Relaxed structures: P6/mmm LaCu2(10-11) on C2/m ZnV2O6(10-1)

4 cells of LaCu2(10-11) on 3 of ZnV2O6(10-1), with [1-210] along [101]; the film is strained by +4.8% and −1.9% in the plane and −1.9% along its normal. The learned potential PET-MAD placed the film on the substrate, for up to three pairs of terminations. DFT then relaxed up to 6 Å on each side of the interface, with the rest of the substrate held and the rest of the film rigid, and the same atoms of each slab alone.

The interface (40 Cu, 20 La, 108 O, 36 V and 18 Zn atoms), relaxed in r2SCAN+rVV10:
222
Lattice="0 8.9763 0 -10.4864 0 0 0 0 43.2" pbc="T T F"
O -8.702 5.867 6.778
O -5.207 5.867 6.778
O -1.711 5.867 6.778
O -6.995 3.946 6.915
O -3.499 3.946 6.915
O -0.004 3.946 6.915
O -8.684 8.535 7.303
O -5.189 8.535 7.303
O -1.693 8.535 7.303
V -8.86 3.993 7.452
V -5.365 3.993 7.452
V -1.869 3.993 7.452
O -8.724 2.174 7.563
O -5.229 2.174 7.563
O -1.733 2.174 7.563
Zn -6.993 1.221 7.824
Zn -3.498 1.221 7.824
Zn -0.002 1.221 7.824
V -8.709 7.045 7.984
V -5.214 7.045 7.984
V -1.718 7.045 7.984
O -10.466 6.848 8.578
O -6.971 6.848 8.578
O -3.476 6.848 8.578
O -8.839 4.513 9.008
O -5.344 4.513 9.008
O -1.848 4.513 9.008
O -10.474 0.497 9.65
O -6.979 0.497 9.65
O -3.483 0.497 9.65
O -8.729 7.346 10.061
O -5.234 7.346 10.061
O -1.738 7.346 10.061
O -7.01 2.957 10.589
O -3.515 2.957 10.589
O -0.019 2.957 10.589
V -10.482 7.144 10.613
V -6.987 7.144 10.613
V -3.491 7.144 10.613
Zn -8.734 4.259 10.899
Zn -5.239 4.259 10.899
Zn -1.743 4.259 10.899
V -6.994 1.376 11.083
V -3.499 1.376 11.083
V -0.004 1.376 11.083
O -6.996 5.575 11.158
O -3.5 5.575 11.158
O -0.005 5.575 11.158
O -8.741 1.195 11.631
O -5.246 1.195 11.631
O -1.75 1.195 11.631
O -6.991 8.098 12.017
O -3.496 8.098 12.017
O 0 8.098 12.017
O -8.739 3.813 12.768
O -5.243 3.813 12.768
O -1.748 3.813 12.768
O -6.991 1.74 13.148
O -3.496 1.74 13.148
O 0 1.74 13.148
O -8.739 6.361 13.626
O -5.243 6.361 13.626
O -1.748 6.361 13.626
V -8.739 1.586 13.701
V -5.243 1.586 13.701
V -1.748 1.586 13.701
Zn -6.991 7.67 13.93
Zn -3.496 7.67 13.93
Zn 0 7.67 13.93
O -8.739 0.002 14.235
O -5.243 0.002 14.235
O -1.748 0.002 14.235
V -8.739 4.777 14.159
V -5.243 4.777 14.159
V -1.748 4.777 14.159
O -6.991 4.623 14.713
O -3.496 4.623 14.713
O 0 4.623 14.713
O -8.739 2.55 15.092
O -5.243 2.55 15.092
O -1.748 2.55 15.092
O -6.991 7.241 15.843
O -3.496 7.241 15.843
O 0 7.241 15.843
O -8.739 5.168 16.223
O -5.243 5.168 16.223
O -1.748 5.168 16.223
O -6.991 0.812 16.701
O -3.496 0.812 16.701
O 0 0.812 16.701
V -6.991 5.014 16.776
V -3.496 5.014 16.776
V 0 5.014 16.776
Zn -8.739 2.121 17.005
Zn -5.243 2.121 17.005
Zn -1.748 2.121 17.005
V -6.991 8.204 17.234
V -3.496 8.204 17.234
V 0 8.204 17.234
O -6.991 3.43 17.31
O -3.496 3.43 17.31
O 0 3.43 17.31
O -8.739 8.051 17.788
O -5.243 8.051 17.788
O -1.748 8.051 17.788
O -6.991 5.977 18.167
O -3.496 5.977 18.167
O 0 5.977 18.167
O -8.739 1.692 18.918
O -5.243 1.692 18.918
O -1.748 1.692 18.918
O -10.461 8.607 19.283
O -7.013 8.555 19.302
O -3.493 8.629 19.349
O -8.759 4.267 19.791
V -5.245 8.383 19.796
V -1.734 8.403 19.802
O -5.286 4.154 19.889
O -1.658 4.155 19.92
V -8.755 8.38 19.87
Zn -3.422 5.253 19.958
Zn -6.989 5.556 20.037
Zn -0.044 5.494 20.085
V -8.742 2.669 20.264
V -5.249 2.534 20.369
V -1.725 2.491 20.387
O -8.788 6.798 20.376
O -1.694 6.847 20.36
O -5.215 6.857 20.401
O -3.511 2.386 20.898
O -10.354 2.519 21.044
O -7.11 2.538 21.049
O -1.592 0.509 21.177
O -8.686 0.32 21.326
O -5.433 0.494 21.259
O -3.488 4.834 21.882
O -6.891 5.338 21.96
O -0.103 5.428 22.136
Zn -7.11 0.834 22.344
O -3.262 7.712 22.391
O -1.745 2.979 22.493
O -5.28 2.945 22.582
V -3.479 2.862 22.925
O -8.677 3.454 22.913
V -6.921 3.739 22.851
V -10.455 2.891 22.957
V -3.419 6.127 22.968
Zn -4.845 8.709 23.024
Zn -1.684 8.92 23.012
O -6.666 7.988 23.392
O -3.394 1.052 23.551
V -6.881 6.063 23.639
V -0.113 5.897 23.703
O -10.363 1.459 23.831
O -4.877 6.131 23.927
O -0.43 7.758 23.971
O -2.134 5.873 24.111
O -8.688 6.21 24.062
O -7.434 1.559 24.224
O -0.182 4.113 24.426
O -3.457 3.453 24.604
O -6.696 4.39 24.583
La -8.772 8.606 24.61
La -8.6 3.43 25.447
La -3.392 1.401 25.848
La -3.673 5.422 25.94
Cu -1.265 7.876 25.928
Cu -6.427 1.217 25.951
Cu -1.248 3.533 26.064
Cu -6.889 5.953 26.627
Cu -0.381 1.204 26.686
Cu -5.54 7.992 26.681
Cu -0.588 5.727 27.049
Cu -5.777 3.389 27.076
Cu -8.435 1.176 27.763
Cu -3.03 7.893 27.803
Cu -8.756 5.59 28.091
Cu -3.248 3.395 28.184
Cu -7.537 7.815 28.248
La -0.084 8.014 28.684
La -5.481 1.097 28.782
La -0.234 3.302 28.779
Cu -7.615 3.435 28.763
Cu -2.322 5.67 28.847
Cu -2.416 1.113 28.887
La -5.344 5.707 28.915
Cu -0.909 1.165 30.83
Cu -6.152 3.409 30.83
Cu -0.909 5.653 30.83
Cu -6.152 7.897 30.83
La -8.365 1.165 31.256
La -3.122 3.41 31.256
La -8.365 5.654 31.256
La -3.122 7.898 31.256
Cu -5.337 1.165 31.679
Cu -0.093 3.409 31.679
Cu -5.337 5.653 31.679
Cu -0.093 7.897 31.679
Cu -3.718 1.166 33.575
Cu -8.961 3.41 33.575
Cu -3.718 5.654 33.575
Cu -8.961 7.898 33.575
La -0.654 1.161 33.737
La -5.897 3.405 33.737
La -0.654 5.649 33.737
La -5.897 7.893 33.737
Cu -8.149 1.166 34.504
Cu -2.906 3.41 34.504
Cu -8.149 5.654 34.504
Cu -2.906 7.899 34.504
Cu -5.991 1.167 35.886
Cu -0.748 3.411 35.886
Cu -5.991 5.655 35.886
Cu -0.748 7.899 35.886
Cu -10.255 1.166 36.423
Cu -5.012 3.411 36.423
Cu -10.255 5.655 36.423
Cu -5.012 7.899 36.423
La -2.946 1.166 36.485
La -8.189 3.41 36.485
La -2.946 5.654 36.485
La -8.189 7.898 36.485

The strained slab of P6/mmm LaCu2(10-11) alone (40 Cu and 20 La atoms), relaxed in r2SCAN+rVV10:
60
Lattice="0 8.9763 0 -10.4864 0 0 0 0 24" pbc="T T F"
Cu -6.293 1.155 6.82
La -3.104 1.153 6.794
La -8.347 3.399 6.795
Cu -1.051 3.398 6.82
Cu -6.291 5.643 6.818
La -3.104 5.644 6.795
La -8.347 7.887 6.794
Cu -1.045 7.886 6.814
Cu -0.064 1.155 7.308
Cu -5.306 3.399 7.306
Cu -0.064 5.642 7.307
Cu -5.309 7.887 7.31
Cu -8.454 1.155 8.776
Cu -3.208 3.399 8.774
Cu -8.454 5.644 8.776
Cu -3.213 7.887 8.779
La -5.461 1.157 9.48
La -0.217 3.399 9.48
La -5.461 5.642 9.48
La -0.219 7.887 9.479
Cu -2.418 1.155 9.704
Cu -7.663 3.399 9.705
Cu -2.419 5.643 9.705
Cu -7.661 7.888 9.703
Cu -0.775 1.157 11.568
Cu -6.019 3.401 11.568
Cu -0.775 5.645 11.568
Cu -6.019 7.889 11.568
La -8.231 1.157 11.993
La -2.988 3.401 11.993
La -8.231 5.645 11.993
La -2.988 7.889 11.993
Cu -5.203 1.156 12.416
Cu -10.446 3.4 12.416
Cu -5.203 5.644 12.416
Cu -10.446 7.888 12.416
Cu -3.584 1.157 14.313
Cu -8.827 3.401 14.313
Cu -3.584 5.646 14.313
Cu -8.827 7.89 14.313
La -0.52 1.152 14.475
La -5.764 3.396 14.475
La -0.52 5.64 14.475
La -5.764 7.884 14.475
Cu -8.015 1.158 15.242
Cu -2.772 3.402 15.242
Cu -8.015 5.646 15.242
Cu -2.772 7.89 15.242
Cu -5.857 1.158 16.624
Cu -0.614 3.402 16.624
Cu -5.857 5.647 16.624
Cu -0.614 7.891 16.624
Cu -10.122 1.158 17.161
La -2.812 1.157 17.222
La -8.055 3.401 17.222
Cu -4.878 3.402 17.161
Cu -10.122 5.646 17.161
La -2.812 5.646 17.222
La -8.055 7.89 17.222
Cu -4.878 7.89 17.161
